Relaxed surfaces of SrSc2RuGe (P4/nmm)

Miller indices refer to the conventional cell with roughly a = 4.6 Å, c = 11.0 Å. A slab's termination, or an adsorbate's site, needn't be the most stable one. Unless it was free, the lattice is the bulk crystal's, which may come from another functional.

A (001) slab (2 Ge, 2 Ru, 4 Sc and 2 Sr atoms), relaxed in r2SCAN:
10
Lattice="4.6199 0 0 0 4.6199 0 0 0 23.8776" pbc="T T F"
Sr 1.155 1.155 7.722
Ge 3.465 3.465 8.688
Sc 3.465 1.155 10.426
Sc 1.155 3.465 10.426
Ru 1.155 1.155 11.911
Ru 3.465 3.465 11.966
Sc 3.465 1.155 13.452
Sc 1.155 3.465 13.452
Ge 1.155 1.155 15.19
Sr 3.465 3.465 16.156

A (001) slab with Sr2 beyond the crystal's formula (4 Ge, 4 Ru, 8 Sc and 6 Sr atoms), relaxed in r2SCAN:
22
Lattice="4.6199 0 0 0 9.2397 0 0 0 28.4538" pbc="T T F"
Sr 3.465 1.157 7.696
Sr 1.155 3.59 9.983
Sr 1.155 7.961 9.981
Ge 3.465 1.149 10.912
Ge 3.465 5.779 11.044
Sc 1.155 1.154 12.692
Sc 3.465 3.453 12.705
Sc 1.155 5.775 12.74
Sc 3.465 8.095 12.725
Ru 3.465 1.147 14.241
Ru 1.155 3.457 14.198
Ru 1.155 8.093 14.213
Ru 3.465 5.783 14.256
Sc 1.155 1.145 15.729
Sc 3.465 3.464 15.714
Sc 1.155 5.787 15.749
Sc 3.465 8.086 15.762
Ge 1.155 3.46 17.41
Ge 1.155 8.09 17.542
Sr 3.465 1.278 18.473
Sr 3.465 5.65 18.471
Sr 1.155 8.083 20.758

A (001) slab with Sr2 beyond the crystal's formula (2 Ge, 2 Ru, 4 Sc and 4 Sr atoms), relaxed in r2SCAN:
12
Lattice="4.6199 0 0 0 4.6199 0 0 0 28.4538" pbc="T T F"
Sr 3.465 3.465 7.59
Sr 1.155 1.155 10.005
Ge 3.465 3.465 10.951
Sc 3.465 1.155 12.714
Sc 1.155 3.465 12.714
Ru 1.155 1.155 14.203
Ru 3.465 3.465 14.25
Sc 3.465 1.155 15.74
Sc 1.155 3.465 15.74
Ge 1.155 1.155 17.503
Sr 3.465 3.465 18.449
Sr 1.155 1.155 20.864

A (001) slab with Ru2Sc4Sr2 beyond the crystal's formula (6 Ge, 8 Ru, 16 Sc and 8 Sr atoms), relaxed in r2SCAN:
38
Lattice="4.6199 0 0 0 9.2397 0 0 0 34.6433" pbc="T T F"
Sr 1.155 3.25 7.491
Sr 1.155 8.301 7.488
Ge 3.465 1.155 8.637
Sc 1.155 1.155 10.413
Sc 3.465 3.493 10.428
Sc 3.465 8.056 10.427
Sc 1.155 5.775 10.465
Ru 3.465 1.155 11.937
Ru 1.155 3.475 11.904
Ru 1.155 8.075 11.904
Ru 3.465 5.775 11.973
Sc 1.155 1.155 13.438
Sc 3.465 3.466 13.451
Sc 1.155 5.775 13.473
Sc 3.465 8.084 13.451
Ge 1.155 3.452 15.184
Ge 1.155 8.097 15.188
Sr 3.465 1.153 16.172
Sr 3.465 5.777 16.182
Sr 1.155 3.463 18.461
Sr 1.155 8.087 18.471
Ge 3.465 1.142 19.455
Ge 3.465 5.787 19.46
Sc 1.155 1.156 21.192
Sc 3.465 3.465 21.171
Sc 1.155 5.774 21.192
Sc 3.465 8.085 21.205
Ru 3.465 1.165 22.739
Ru 1.155 3.465 22.67
Ru 3.465 5.764 22.739
Ru 1.155 8.085 22.706
Sc 1.155 1.184 24.216
Sc 3.465 3.465 24.178
Sc 1.155 5.746 24.216
Sc 3.465 8.085 24.231
Ge 1.155 8.085 26.007
Sr 3.465 0.939 27.155
Sr 3.465 5.99 27.153
